Relaxed structures from a DFT study of Ta on Al's site at the 1/2⟨110⟩ 60° dislocation in Al (Fm-3m)

They can include metastable forms and reference structures, such as a clean host or a free molecule. Learned potentials proposed many of the starting structures, and made any amorphous part.

The defect in the dipole's cell (Al629Ta), relaxed in PBEsol with the first 420 atoms held:
630
Lattice="43.3893 0 -0.7098 1.2841 27.7781 0.7352 0 0 8.5178" pbc="T T T"
Al 42.283 10.453 -0.291
Al 39.009 12.646 -0.262
Al 27.617 3.15 -0.191
Al 22.583 3.271 -0.233
Al 24.313 5.518 -0.17
Al 40.767 8.048 -0.192
Al 37.442 10.248 -0.186
Al 36.067 0.99 -0.058
Al 32.639 3.179 -0.118
Al 37.671 3.33 -0.068
Al 29.294 5.449 -0.14
Al 34.268 5.519 -0.109
Al 39.254 5.678 -0.104
Al 26.018 7.792 -0.125
Al 30.944 7.769 -0.119
Al 21.109 7.94 -0.125
Al 35.867 7.873 -0.133
Al 41.154 1.187 -0.003
Al 42.734 3.523 -0.03
Al 2.209 8.272 0.344
Al 3.698 10.674 0.251
Al 0.896 5.864 0.652
Al 2.873 1.386 0.794
Al 4.491 3.717 0.83
Al 39.265 24.295 0.781
Al 44.328 24.488 0.819
Al 40.845 26.63 0.753
Al 41.233 19.77 0.943
Al 42.745 22.14 0.854
Al 8.019 1.49 0.991
Al 42.991 15.171 1.014
Al 39.718 17.365 1.043
Al 18.273 1.177 1.109
Al 13.153 1.408 1.09
Al 9.747 3.768 1.118
Al 6.125 5.994 1.135
Al 41.42 12.756 1.096
Al 38.171 14.949 1.142
Al 25.104 3.194 1.203
Al 20.053 3.373 1.179
Al 14.944 3.61 1.175
Al 21.814 5.596 1.242
Al 43.195 8.152 1.166
Al 39.868 10.345 1.187
Al 36.594 12.546 1.214
Al 33.527 0.907 1.316
Al 30.129 3.143 1.265
Al 35.153 3.246 1.332
Al 26.805 5.466 1.262
Al 31.78 5.468 1.298
Al 36.758 5.592 1.316
Al 16.768 5.804 1.251
Al 41.759 5.77 1.322
Al 11.492 6.012 1.274
Al 28.48 7.762 1.299
Al 33.406 7.808 1.298
Al 23.559 7.853 1.292
Al 18.676 8.045 1.302
Al 38.322 7.954 1.264
Al 13.914 8.303 1.338
Al 35.008 10.167 1.269
Al 38.609 1.086 1.392
Al 40.196 3.424 1.367
Al 9.278 8.399 1.398
Al 15.6 10.571 1.396
Al 17.28 12.84 1.433
Al 10.841 10.766 1.463
Al 12.485 13.056 1.479
Al 14.131 15.335 1.505
Al 9.285 15.421 1.545
Al 2.543 26.828 1.519
Al 4.59 8.361 1.597
Al 6.091 10.733 1.584
Al 7.673 13.087 1.55
Al 4.438 15.35 1.617
Al 1.169 17.57 1.647
Al 6.042 17.709 1.586
Al 10.927 17.733 1.557
Al 2.744 19.945 1.594
Al 12.593 20.028 1.586
Al 7.667 20.05 1.58
Al 4.342 22.299 1.57
Al 14.298 22.302 1.631
Al 9.317 22.37 1.6
Al 5.97 24.639 1.578
Al 7.621 26.969 1.622
Al 2.851 12.971 1.67
Al 16.026 24.549 1.694
Al 10.992 24.67 1.651
Al 12.698 26.944 1.728
Al 1.298 10.569 1.763
Al 17.784 26.762 1.766
Al 1.9 3.621 2.147
Al 38.295 26.529 2.14
Al 0.314 1.288 2.159
Al 3.465 5.945 2.217
Al 41.802 24.394 2.223
Al 43.389 26.731 2.198
Al 5.437 1.463 2.298
Al 43.678 19.864 2.326
Al 40.24 22.048 2.268
Al 7.12 3.751 2.441
Al 43.83 12.869 2.449
Al 42.132 17.473 2.403
Al 38.805 19.665 2.425
Al 15.714 1.298 2.523
Al 10.59 1.477 2.476
Al 42.283 10.453 2.548
Al 40.58 15.061 2.495
Al 27.617 3.15 2.649
Al 22.583 3.271 2.606
Al 17.508 3.488 2.596
Al 12.357 3.721 2.583
Al 40.767 8.048 2.648
Al 39.009 12.646 2.577
Al 32.639 3.179 2.722
Al 29.294 5.449 2.7
Al 24.312 5.518 2.669
Al 34.268 5.519 2.73
Al 19.304 5.694 2.663
Al 39.254 5.678 2.736
Al 14.176 5.92 2.684
Al 8.78 6.023 2.666
Al 26.018 7.792 2.714
Al 30.943 7.769 2.72
Al 21.109 7.94 2.714
Al 35.867 7.873 2.706
Al 16.274 8.166 2.736
Al 37.442 10.248 2.653
Al 36.067 0.99 2.781
Al 41.154 1.187 2.837
Al 37.671 3.33 2.771
Al 42.734 3.523 2.809
Al 11.592 8.408 2.785
Al 17.988 10.436 2.791
Al 13.221 10.698 2.846
Al 6.946 8.365 2.88
Al 8.466 10.761 2.934
Al 14.886 12.964 2.875
Al 10.078 13.096 2.929
Al 11.711 15.399 2.942
Al 5.264 13.044 3.023
Al 6.861 15.402 2.995
Al 3.602 17.651 3.031
Al 8.484 17.739 2.988
Al 13.367 17.689 2.969
Al 5.204 20.01 3.003
Al 15.051 19.967 3.008
Al 10.131 20.057 3.002
Al 1.852 22.226 2.984
Al 6.83 22.35 3.002
Al 11.806 22.353 3.037
Al 3.457 24.572 2.968
Al 8.481 24.676 3.034
Al 5.082 26.911 2.983
Al 3.698 10.674 3.091
Al 2.017 15.271 3.087
Al 13.506 24.626 3.097
Al 10.161 26.978 3.105
Al 2.209 8.272 3.184
Al 15.237 26.868 3.173
Al 0.896 5.864 3.491
Al 2.873 1.386 3.633
Al 39.265 24.295 3.62
Al 40.845 26.63 3.592
Al 4.491 3.717 3.669
Al 42.745 22.14 3.694
Al 44.328 24.488 3.658
Al 8.019 1.49 3.83
Al 41.233 19.77 3.782
Al 18.273 1.177 3.948
Al 13.153 1.408 3.929
Al 41.42 12.756 3.935
Al 42.991 15.171 3.853
Al 39.718 17.365 3.882
Al 25.104 3.194 4.042
Al 20.053 3.373 4.018
Al 14.944 3.61 4.014
Al 9.747 3.768 3.958
Al 6.125 5.994 3.974
Al 43.195 8.152 4.005
Al 39.868 10.345 4.027
Al 38.171 14.949 3.981
Al 30.129 3.143 4.105
Al 26.805 5.466 4.102
Al 31.78 5.468 4.137
Al 21.814 5.596 4.082
Al 16.768 5.804 4.09
Al 11.492 6.012 4.114
Al 28.48 7.762 4.138
Al 33.406 7.808 4.137
Al 23.559 7.853 4.131
Al 18.676 8.045 4.142
Al 38.322 7.954 4.104
Al 35.008 10.167 4.108
Al 36.594 12.546 4.053
Al 33.527 0.907 4.155
Al 38.609 1.086 4.231
Al 35.153 3.246 4.171
Al 40.196 3.424 4.206
Al 36.758 5.592 4.155
Al 41.759 5.77 4.161
Al 13.914 8.303 4.177
Al 9.278 8.399 4.238
Al 15.6 10.571 4.235
Al 10.841 10.766 4.302
Al 17.28 12.84 4.272
Al 12.485 13.056 4.318
Al 14.131 15.335 4.344
Al 4.59 8.361 4.436
Al 6.091 10.733 4.423
Al 7.673 13.087 4.389
Al 9.285 15.421 4.384
Al 6.042 17.709 4.425
Al 10.927 17.733 4.397
Al 2.744 19.945 4.433
Al 12.593 20.028 4.425
Al 7.667 20.05 4.419
Al 4.342 22.299 4.409
Al 9.317 22.37 4.44
Al 5.97 24.639 4.417
Al 2.543 26.828 4.358
Al 2.851 12.971 4.509
Al 4.438 15.35 4.456
Al 1.169 17.57 4.487
Al 14.298 22.302 4.47
Al 16.026 24.549 4.533
Al 10.992 24.67 4.49
Al 7.621 26.969 4.461
Al 1.298 10.569 4.602
Al 17.784 26.762 4.605
Al 12.698 26.944 4.567
Al 0.314 1.288 4.998
Al 1.9 3.621 4.986
Al 38.295 26.529 4.98
Al 43.389 26.731 5.037
Al 5.437 1.463 5.137
Al 3.465 5.945 5.056
Al 40.24 22.048 5.107
Al 41.802 24.394 5.062
Al 42.132 17.473 5.243
Al 43.678 19.864 5.165
Al 10.59 1.477 5.316
Al 7.12 3.751 5.281
Al 43.83 12.869 5.289
Al 40.58 15.061 5.334
Al 38.805 19.665 5.265
Al 15.714 1.298 5.362
Al 22.583 3.271 5.445
Al 17.508 3.488 5.436
Al 12.357 3.721 5.422
Al 42.283 10.453 5.387
Al 39.009 12.646 5.417
Al 27.617 3.15 5.488
Al 29.294 5.449 5.539
Al 24.312 5.518 5.508
Al 19.304 5.694 5.502
Al 14.176 5.92 5.523
Al 8.78 6.023 5.506
Al 35.867 7.873 5.545
Al 40.767 8.048 5.487
Al 37.442 10.248 5.493
Al 36.067 0.99 5.62
Al 32.639 3.179 5.561
Al 37.671 3.33 5.61
Al 42.734 3.523 5.648
Al 34.268 5.519 5.57
Al 39.254 5.678 5.575
Al 26.018 7.792 5.553
Al 30.944 7.769 5.56
Al 21.109 7.94 5.553
Al 16.274 8.166 5.576
Al 11.592 8.408 5.624
Al 17.988 10.436 5.63
Al 41.154 1.187 5.676
Al 6.946 8.365 5.72
Al 13.221 10.698 5.685
Al 14.886 12.964 5.714
Al 8.466 10.761 5.773
Al 10.078 13.096 5.768
Al 6.861 15.402 5.835
Al 11.711 15.399 5.781
Al 8.484 17.739 5.827
Al 13.367 17.689 5.809
Al 5.204 20.01 5.842
Al 15.051 19.967 5.847
Al 10.131 20.057 5.841
Al 1.852 22.226 5.823
Al 6.83 22.35 5.841
Al 3.457 24.572 5.807
Al 5.082 26.911 5.823
Al 3.698 10.674 5.93
Al 5.264 13.044 5.863
Al 2.017 15.271 5.926
Al 3.602 17.651 5.871
Al 11.806 22.353 5.877
Al 13.506 24.626 5.936
Al 8.481 24.676 5.873
Al 10.161 26.978 5.945
Al 2.209 8.272 6.023
Al 15.237 26.868 6.012
Al 0.896 5.864 6.33
Al 40.845 26.63 6.432
Al 2.873 1.386 6.472
Al 4.491 3.717 6.508
Al 42.745 22.14 6.533
Al 39.265 24.295 6.459
Al 44.328 24.488 6.497
Al 41.233 19.77 6.622
Al 8.019 1.49 6.669
Al 42.991 15.171 6.692
Al 39.718 17.365 6.722
Al 18.273 1.177 6.787
Al 13.153 1.408 6.769
Al 9.747 3.768 6.797
Al 6.125 5.994 6.814
Al 43.195 8.152 6.845
Al 41.42 12.756 6.775
Al 38.171 14.949 6.82
Al 30.129 3.143 6.944
Al 25.104 3.194 6.882
Al 20.053 3.373 6.858
Al 14.944 3.61 6.853
Al 26.805 5.466 6.941
Al 21.814 5.596 6.921
Al 16.768 5.804 6.929
Al 38.322 7.954 6.943
Al 35.008 10.167 6.948
Al 39.868 10.345 6.866
Al 36.594 12.546 6.893
Al 33.527 0.907 6.995
Al 35.153 3.246 7.01
Al 40.196 3.424 7.046
Al 31.78 5.468 6.976
Al 36.758 5.592 6.995
Al 41.759 5.77 7
Al 11.493 6.012 6.953
Al 28.48 7.762 6.977
Al 33.406 7.808 6.976
Al 23.559 7.853 6.971
Al 18.676 8.045 6.981
Al 13.914 8.303 7.016
Al 38.609 1.086 7.071
Al 9.278 8.399 7.077
Al 15.6 10.571 7.074
Al 10.841 10.766 7.142
Al 17.28 12.84 7.112
Al 7.673 13.087 7.228
Al 12.485 13.056 7.157
Al 14.131 15.335 7.183
Al 9.285 15.421 7.223
Al 10.927 17.733 7.236
Al 4.342 22.299 7.248
Al 2.543 26.828 7.197
Al 4.59 8.361 7.275
Al 6.091 10.733 7.262
Al 2.851 12.971 7.348
Al 4.438 15.35 7.295
Al 1.169 17.57 7.326
Al 6.042 17.709 7.265
Al 2.744 19.945 7.273
Al 12.593 20.028 7.264
Al 7.667 20.05 7.258
Al 14.298 22.302 7.31
Al 9.317 22.37 7.279
Al 5.97 24.639 7.256
Al 10.992 24.67 7.33
Al 7.621 26.969 7.301
Al 1.298 10.569 7.442
Al 16.026 24.549 7.372
Al 17.784 26.762 7.445
Al 12.698 26.944 7.406
Al 0.314 1.288 7.838
Al 1.9 3.621 7.826
Al 38.295 26.529 7.819
Al 3.465 5.945 7.895
Al 40.24 22.048 7.947
Al 41.802 24.394 7.901
Al 43.389 26.731 7.876
Al 5.437 1.463 7.977
Al 43.678 19.864 8.005
Al 7.12 3.751 8.12
Al 43.83 12.869 8.128
Al 42.132 17.473 8.082
Al 38.805 19.665 8.104
Al 15.714 1.298 8.202
Al 10.59 1.477 8.155
Al 40.58 15.061 8.174
Al 17.508 3.488 8.275
Al 12.357 3.721 8.262
Al 19.304 5.694 8.341
Al 8.78 6.023 8.345
Al 14.176 5.92 8.362
Al 16.274 8.166 8.415
Al 11.592 8.408 8.464
Al 17.988 10.436 8.47
Al 13.221 10.698 8.524
Al 6.946 8.365 8.559
Al 8.466 10.761 8.613
Al 14.886 12.964 8.553
Al 10.078 13.096 8.607
Al 11.711 15.399 8.621
Al 13.367 17.689 8.648
Al 3.457 24.572 8.647
Al 5.264 13.044 8.702
Al 6.861 15.402 8.674
Al 3.602 17.651 8.71
Al 8.484 17.739 8.667
Al 5.204 20.01 8.681
Al 15.051 19.967 8.687
Al 10.131 20.057 8.68
Al 1.852 22.226 8.663
Al 6.83 22.35 8.681
Al 11.806 22.353 8.716
Al 8.481 24.676 8.713
Al 5.082 26.911 8.662
Al 2.017 15.271 8.766
Al 13.506 24.626 8.776
Al 10.161 26.978 8.784
Al 15.237 26.868 8.852
Al 25.914 0.872 -0.265
Al 20.834 1.05 -0.305
Al 30.992 0.855 -0.156
Al 34.172 12.468 -0.155
Al 27.685 10.091 -0.098
Al 32.568 10.112 -0.124
Al 22.816 10.209 -0.08
Al 29.317 12.414 -0.083
Al 30.941 14.735 -0.089
Al 24.489 12.485 -0.044
Al 26.125 14.807 -0.014
Al 24.626 19.447 0.142
Al 27.283 21.822 0.197
Al 28.928 24.066 0.345
Al 23.712 24.171 0.275
Al 32.539 21.831 0.391
Al 25.474 26.396 0.371
Al 30.617 26.345 0.485
Al 34.14 24.111 0.65
Al 35.748 26.436 0.67
Al 37.72 21.952 0.816
Al 23.378 0.947 1.128
Al 36.396 19.547 1.104
Al 28.45 0.844 1.201
Al 34.904 17.146 1.208
Al 25.247 10.129 1.332
Al 30.125 10.088 1.312
Al 31.741 12.425 1.309
Al 33.345 14.775 1.278
Al 20.391 10.308 1.354
Al 26.903 12.426 1.356
Al 22.068 12.571 1.392
Al 28.523 14.747 1.369
Al 23.708 14.825 1.431
Al 30.108 17.081 1.363
Al 31.628 19.453 1.409
Al 18.93 15.109 1.467
Al 25.351 17.074 1.481
Al 20.603 17.378 1.509
Al 15.796 17.611 1.54
Al 26.958 19.415 1.476
Al 22.305 19.643 1.572
Al 17.492 19.885 1.585
Al 29.898 21.81 1.645
Al 24.443 21.873 1.609
Al 19.321 22.13 1.63
Al 26.282 24.072 1.718
Al 21.122 24.325 1.699
Al 28.032 26.342 1.823
Al 22.913 26.505 1.77
Al 31.53 24.077 1.888
Al 33.19 26.364 2.017
Al 35.163 21.869 2.103
Al 36.72 24.198 2.155
Al 20.835 1.049 2.537
Al 37.312 17.25 2.534
Al 25.917 0.876 2.574
Al 35.758 14.849 2.629
Al 30.993 0.856 2.685
Al 27.685 10.094 2.745
Al 32.568 10.111 2.715
Al 34.17 12.47 2.683
Al 32.493 17.092 2.709
Al 34.004 19.453 2.685
Al 22.814 10.206 2.761
Al 29.319 12.415 2.757
Al 24.483 12.476 2.798
Al 19.67 12.702 2.833
Al 26.122 14.746 2.83
Al 30.924 14.751 2.751
Al 21.315 14.964 2.871
Al 16.538 15.232 2.907
Al 27.724 17.1 2.855
Al 22.971 17.213 2.906
Al 18.205 17.503 2.948
Al 24.675 19.467 2.949
Al 29.261 19.455 2.91
Al 19.91 19.774 2.997
Al 27.205 21.791 3.005
Al 21.859 22.008 3.043
Al 16.799 22.228 3.057
Al 23.698 24.193 3.123
Al 18.567 24.447 3.119
Al 32.527 21.822 3.224
Al 28.903 24.067 3.181
Al 25.474 26.403 3.21
Al 20.349 26.637 3.188
Al 30.607 26.335 3.324
Al 34.147 24.107 3.488
Al 35.749 26.436 3.509
Al 37.72 21.951 3.654
Al 36.395 19.545 3.944
Al 28.45 0.842 4.041
Al 23.378 0.947 3.969
Al 34.903 17.147 4.042
Al 31.743 12.424 4.144
Al 33.34 14.778 4.115
Al 25.247 10.128 4.173
Al 30.124 10.085 4.154
Al 20.392 10.31 4.192
Al 26.903 12.42 4.205
Al 22.069 12.574 4.237
Al 28.526 14.743 4.215
Al 30.096 17.091 4.222
Al 31.627 19.445 4.241
Al 23.708 14.827 4.27
Al 18.931 15.108 4.311
Al 25.352 17.081 4.281
Al 20.604 17.377 4.349
Al 15.795 17.61 4.381
Al 26.947 19.448 4.397
Al 22.308 19.642 4.392
Al 17.492 19.885 4.426
Al 24.452 21.87 4.424
Al 29.911 21.814 4.459
Al 19.321 22.131 4.478
Al 21.123 24.324 4.544
Al 26.278 24.063 4.554
Al 22.915 26.498 4.622
Al 31.534 24.072 4.728
Al 28.027 26.332 4.667
Al 35.163 21.868 4.94
Al 33.193 26.363 4.853
Al 36.718 24.196 4.995
Al 25.913 0.866 5.414
Al 20.834 1.05 5.375
Al 37.308 17.25 5.371
Al 30.994 0.854 5.523
Al 34.172 12.468 5.522
Al 35.76 14.848 5.468
Al 32.513 17.081 5.541
Al 34.001 19.453 5.521
Al 27.686 10.088 5.586
Al 32.568 10.11 5.554
Al 22.818 10.209 5.599
Al 29.32 12.408 5.6
Al 24.489 12.483 5.641
Al 30.937 14.735 5.588
Al 19.669 12.701 5.672
Al 26.127 14.804 5.671
Al 21.318 14.965 5.714
Al 16.536 15.233 5.747
Al 22.988 17.215 5.739
Al 27.734 17.152 5.722
Al 18.211 17.507 5.787
Al 24.626 19.457 5.771
Al 29.285 19.482 5.767
Al 19.923 19.775 5.834
Al 27.303 21.831 5.819
Al 21.891 22.001 5.889
Al 16.802 22.228 5.897
Al 23.724 24.148 5.978
Al 28.927 24.059 6.027
Al 18.564 24.453 5.959
Al 25.472 26.389 6.045
Al 20.346 26.637 6.028
Al 32.562 21.835 6.068
Al 30.62 26.339 6.161
Al 34.155 24.115 6.326
Al 35.751 26.439 6.349
Al 37.718 21.952 6.494
Al 23.381 0.943 6.807
Al 36.392 19.548 6.781
Al 28.453 0.846 6.88
Al 34.906 17.143 6.883
Al 25.251 10.13 7.01
Al 30.127 10.083 6.992
Al 20.392 10.311 7.031
Al 31.746 12.422 6.986
Al 26.903 12.453 7.04
Al 33.353 14.77 6.954
Al 30.154 17.057 7.037
Al 22.071 12.578 7.075
Al 23.721 14.844 7.109
Al 28.527 14.778 7.054
Al 18.931 15.11 7.148
Al 25.366 17.167 7.144
Al 31.643 19.449 7.081
Al 20.613 17.377 7.187
Al 15.796 17.61 7.219
Ta 26.926 19.513 7.202
Al 22.298 19.642 7.243
Al 17.495 19.883 7.266
Al 24.735 21.795 7.272
Al 29.935 21.811 7.321
Al 19.314 22.133 7.314
Al 26.318 24.111 7.4
Al 21.134 24.315 7.381
Al 28.048 26.34 7.505
Al 22.913 26.505 7.453
Al 31.549 24.083 7.57
Al 33.195 26.366 7.691
Al 35.162 21.87 7.782
Al 36.716 24.197 7.835
Al 37.308 17.25 8.211
Al 35.761 14.847 8.309
Al 32.518 17.077 8.39
Al 34.001 19.455 8.367
Al 19.668 12.701 8.512
Al 21.319 14.964 8.543
Al 27.74 17.133 8.505
Al 16.535 15.233 8.585
Al 22.985 17.215 8.59
Al 18.212 17.506 8.625
Al 29.297 19.446 8.561
Al 19.923 19.777 8.677
Al 21.886 22.001 8.718
Al 16.801 22.227 8.736
Al 18.564 24.452 8.796
Al 20.344 26.638 8.865
